Relaxed structures from a DFT study of H2 adsorbed on Ge(100)-(2×1), with one Cl on each dimer atom

They can include metastable forms and reference structures, such as a clean host or a free molecule. Learned potentials proposed many of the starting structures, and made any amorphous part.

A slab (Cl8Ge56H18), relaxed in r2SCAN+rVV10 with the first 32 atoms held:
82
Lattice="11.3135 0 0 0 11.3135 0 0 0 28" pbc="T T F"
H 3.676 0.848 5.005
H 9.331 0.846 5
H 4.809 1.98 5.005
H 10.467 1.982 5
H 0.846 3.675 5
H 6.505 3.676 5.005
H 1.982 4.811 5
H 7.637 4.809 5.005
H 3.675 6.503 5
H 9.333 6.505 5.005
H 4.811 7.639 5
H 10.465 7.637 5.005
H 0.848 9.333 5.005
H 6.503 9.331 5
H 1.98 10.465 5.005
H 7.639 10.467 5
Ge 2.828 0 5.937
Ge 8.485 0 5.937
Ge 0 2.828 5.937
Ge 5.657 2.828 5.937
Ge 2.828 5.657 5.937
Ge 8.485 5.657 5.937
Ge 0 8.485 5.937
Ge 5.657 8.485 5.937
Ge 1.414 1.414 7.351
Ge 7.071 1.414 7.351
Ge 4.243 4.243 7.351
Ge 9.899 4.243 7.351
Ge 1.414 7.071 7.351
Ge 7.071 7.071 7.351
Ge 4.243 9.899 7.351
Ge 9.899 9.899 7.351
Ge 11.294 0.019 8.757
Ge 2.809 2.848 8.757
Ge 8.504 2.809 8.757
Ge 0.019 5.637 8.757
Ge 5.637 5.676 8.757
Ge 2.848 8.466 8.757
Ge 8.466 8.504 8.757
Ge 5.676 11.294 8.757
Ge 4.242 1.414 10.092
Ge 7.07 4.243 10.093
Ge 9.899 7.071 10.093
Ge 1.415 9.899 10.093
Ge 9.899 1.414 10.242
Ge 1.414 4.242 10.242
Ge 4.242 7.071 10.242
Ge 7.071 9.899 10.242
Ge 2.828 0 11.466
Ge 5.656 2.828 11.466
Ge 8.485 5.657 11.467
Ge 0 8.485 11.466
Ge 8.485 0 11.695
Ge 0 2.828 11.695
Ge 2.828 5.656 11.696
Ge 5.656 8.485 11.696
Ge 1.477 1.351 13.008
Ge 7.007 1.477 13.008
Ge 4.305 4.179 13.008
Ge 9.837 4.305 13.008
Ge 7.133 7.007 13.008
Ge 1.351 7.134 13.008
Ge 9.961 9.836 13.007
Ge 4.178 9.962 13.008
Ge 5.134 0.522 14.261
Ge 3.35 2.306 14.261
Ge 7.963 3.35 14.261
Ge 6.179 5.133 14.261
Ge 10.791 6.179 14.261
Ge 9.007 7.962 14.26
Ge 2.304 9.008 14.261
Ge 0.521 10.791 14.26
Cl 5.658 0.001 16.28
Cl 11.31 -0.001 16.28
Cl 2.829 2.828 16.281
Cl 8.483 2.824 16.279
Cl -0.001 5.66 16.282
Cl 5.659 5.654 16.282
Cl 2.823 8.487 16.282
Cl 8.483 8.485 16.28
H 8.688 11.115 18.131
H 8.337 0.142 18.691

A slab (Cl8Ge56H18), relaxed in r2SCAN+rVV10 with the first 32 atoms held:
82
Lattice="11.3135 0 0 0 11.3135 0 0 0 28" pbc="T T F"
H 3.676 0.848 5.005
H 9.331 0.846 5
H 4.809 1.98 5.005
H 10.467 1.982 5
H 0.846 3.675 5
H 6.505 3.676 5.005
H 1.982 4.811 5
H 7.637 4.809 5.005
H 3.675 6.503 5
H 9.333 6.505 5.005
H 4.811 7.639 5
H 10.465 7.637 5.005
H 0.848 9.333 5.005
H 6.503 9.331 5
H 1.98 10.465 5.005
H 7.639 10.467 5
Ge 2.828 0 5.937
Ge 8.485 0 5.937
Ge 0 2.828 5.937
Ge 5.657 2.828 5.937
Ge 2.828 5.657 5.937
Ge 8.485 5.657 5.937
Ge 0 8.485 5.937
Ge 5.657 8.485 5.937
Ge 1.414 1.414 7.351
Ge 7.071 1.414 7.351
Ge 4.243 4.243 7.351
Ge 9.899 4.243 7.351
Ge 1.414 7.071 7.351
Ge 7.071 7.071 7.351
Ge 4.243 9.899 7.351
Ge 9.899 9.899 7.351
Ge 11.294 0.019 8.757
Ge 2.809 2.848 8.757
Ge 8.504 2.809 8.757
Ge 0.019 5.637 8.757
Ge 5.638 5.676 8.758
Ge 2.848 8.466 8.757
Ge 8.466 8.504 8.758
Ge 5.676 11.294 8.757
Ge 4.242 1.414 10.093
Ge 7.071 4.242 10.093
Ge 9.899 7.071 10.093
Ge 1.414 9.899 10.093
Ge 9.899 1.414 10.242
Ge 1.414 4.242 10.242
Ge 4.242 7.071 10.242
Ge 7.071 9.899 10.242
Ge 2.828 0 11.467
Ge 5.657 2.828 11.467
Ge 8.485 5.657 11.467
Ge 0 8.485 11.467
Ge 8.485 0 11.696
Ge 0 2.828 11.696
Ge 2.828 5.657 11.696
Ge 5.657 8.485 11.696
Ge 1.477 1.351 13.008
Ge 7.008 1.477 13.007
Ge 4.306 4.179 13.009
Ge 9.836 4.306 13.008
Ge 7.134 7.008 13.008
Ge 1.351 7.134 13.009
Ge 9.962 9.836 13.008
Ge 4.18 9.962 13.008
Ge 5.135 0.522 14.261
Ge 3.351 2.306 14.262
Ge 7.963 3.35 14.261
Ge 6.18 5.134 14.262
Ge 10.791 6.179 14.262
Ge 9.007 7.963 14.261
Ge 2.306 9.008 14.262
Ge 0.522 10.791 14.261
Cl 5.659 0 16.28
Cl 11.312 0 16.28
Cl 2.831 2.826 16.282
Cl 8.485 2.825 16.28
Cl 5.66 5.654 16.283
Cl 11.31 5.659 16.282
Cl 2.826 8.489 16.283
Cl 8.485 8.488 16.28
H 8.245 0.237 18.424
H 8.776 11.036 18.484

A slab (Cl8Ge56H18), relaxed in r2SCAN+rVV10 with the first 32 atoms held:
82
Lattice="11.3135 0 0 0 11.3135 0 0 0 28" pbc="T T F"
H 3.676 0.848 5.005
H 9.331 0.846 5
H 4.809 1.98 5.005
H 10.467 1.982 5
H 0.846 3.675 5
H 6.505 3.676 5.005
H 1.982 4.811 5
H 7.637 4.809 5.005
H 3.675 6.503 5
H 9.333 6.505 5.005
H 4.811 7.639 5
H 10.465 7.637 5.005
H 0.848 9.333 5.005
H 6.503 9.331 5
H 1.98 10.465 5.005
H 7.639 10.467 5
Ge 2.828 0 5.937
Ge 8.485 0 5.937
Ge 0 2.828 5.937
Ge 5.657 2.828 5.937
Ge 2.828 5.657 5.937
Ge 8.485 5.657 5.937
Ge 0 8.485 5.937
Ge 5.657 8.485 5.937
Ge 1.414 1.414 7.351
Ge 7.071 1.414 7.351
Ge 4.243 4.243 7.351
Ge 9.899 4.243 7.351
Ge 1.414 7.071 7.351
Ge 7.071 7.071 7.351
Ge 4.243 9.899 7.351
Ge 9.899 9.899 7.351
Ge 11.294 0.019 8.757
Ge 2.809 2.848 8.757
Ge 8.504 2.809 8.757
Ge 0.019 5.638 8.757
Ge 5.637 5.676 8.757
Ge 2.848 8.466 8.757
Ge 8.466 8.505 8.757
Ge 5.676 11.294 8.757
Ge 4.242 1.414 10.092
Ge 7.071 4.242 10.093
Ge 9.899 7.071 10.093
Ge 1.414 9.899 10.093
Ge 9.899 1.414 10.242
Ge 1.414 4.242 10.242
Ge 4.242 7.071 10.242
Ge 7.07 9.899 10.243
Ge 2.829 0 11.466
Ge 5.656 2.828 11.466
Ge 8.484 5.657 11.466
Ge 0 8.485 11.467
Ge 8.485 0 11.696
Ge -0.001 2.828 11.695
Ge 2.828 5.657 11.696
Ge 5.656 8.485 11.697
Ge 1.476 1.35 13.006
Ge 7.007 1.477 13.008
Ge 4.305 4.179 13.008
Ge 9.835 4.305 13.006
Ge 7.133 7.007 13.009
Ge 1.351 7.133 13.009
Ge 9.961 9.836 13.009
Ge 4.179 9.962 13.009
Ge 5.133 0.523 14.261
Ge 3.348 2.305 14.26
Ge 7.963 3.35 14.261
Ge 6.179 5.133 14.261
Ge 10.791 6.177 14.261
Ge 9.008 7.962 14.262
Ge 2.305 9.007 14.262
Ge 0.521 10.791 14.261
Cl 0.002 0.003 16.281
Cl 5.654 0.005 16.282
Cl 2.822 2.825 16.28
Cl 8.492 2.832 16.279
Cl 5.656 5.653 16.282
Cl 11.311 5.652 16.28
Cl 2.825 8.487 16.282
Cl 8.487 8.483 16.282
H 0.036 2.704 18.438
H 10.848 2.624 18.979

A slab (Cl8Ge56H18), relaxed in r2SCAN+rVV10 with the first 32 atoms held:
82
Lattice="11.3135 0 0 0 11.3135 0 0 0 28" pbc="T T F"
H 3.676 0.848 5.005
H 9.331 0.846 5
H 4.809 1.98 5.005
H 10.467 1.982 5
H 0.846 3.675 5
H 6.505 3.676 5.005
H 1.982 4.811 5
H 7.637 4.809 5.005
H 3.675 6.503 5
H 9.333 6.505 5.005
H 4.811 7.639 5
H 10.465 7.637 5.005
H 0.848 9.333 5.005
H 6.503 9.331 5
H 1.98 10.465 5.005
H 7.639 10.467 5
Ge 2.828 0 5.937
Ge 8.485 0 5.937
Ge 0 2.828 5.937
Ge 5.657 2.828 5.937
Ge 2.828 5.657 5.937
Ge 8.485 5.657 5.937
Ge 0 8.485 5.937
Ge 5.657 8.485 5.937
Ge 1.414 1.414 7.351
Ge 7.071 1.414 7.351
Ge 4.243 4.243 7.351
Ge 9.899 4.243 7.351
Ge 1.414 7.071 7.351
Ge 7.071 7.071 7.351
Ge 4.243 9.899 7.351
Ge 9.899 9.899 7.351
Ge 11.294 0.019 8.757
Ge 2.809 2.848 8.757
Ge 8.504 2.809 8.757
Ge 0.019 5.637 8.757
Ge 5.638 5.676 8.757
Ge 2.848 8.466 8.757
Ge 8.466 8.504 8.758
Ge 5.676 11.294 8.757
Ge 4.242 1.414 10.093
Ge 7.071 4.243 10.093
Ge 9.899 7.071 10.093
Ge 1.414 9.899 10.093
Ge 9.899 1.414 10.242
Ge 1.414 4.242 10.242
Ge 4.242 7.071 10.242
Ge 7.07 9.899 10.242
Ge 2.828 0 11.467
Ge 5.657 2.829 11.466
Ge 8.485 5.657 11.467
Ge 0 8.485 11.466
Ge 8.485 0 11.696
Ge 0 2.828 11.696
Ge 2.828 5.657 11.696
Ge 5.656 8.485 11.696
Ge 1.477 1.351 13.009
Ge 7.008 1.477 13.008
Ge 4.306 4.18 13.008
Ge 9.836 4.305 13.009
Ge 7.134 7.008 13.008
Ge 1.351 7.134 13.009
Ge 9.962 9.836 13.007
Ge 4.179 9.963 13.009
Ge 5.134 0.523 14.261
Ge 3.351 2.307 14.262
Ge 7.962 3.351 14.261
Ge 6.179 5.135 14.261
Ge 10.791 6.179 14.261
Ge 9.007 7.963 14.261
Ge 2.305 9.008 14.262
Ge 0.521 10.791 14.26
Cl 5.658 0.002 16.281
Cl 11.309 -0.001 16.279
Cl 2.831 2.826 16.282
Cl 8.482 2.83 16.282
Cl 5.657 5.655 16.282
Cl 11.312 5.659 16.282
Cl 2.825 8.491 16.283
Cl 8.486 8.483 16.282
H 3.144 0.21 18.631
H 2.504 11.154 18.57
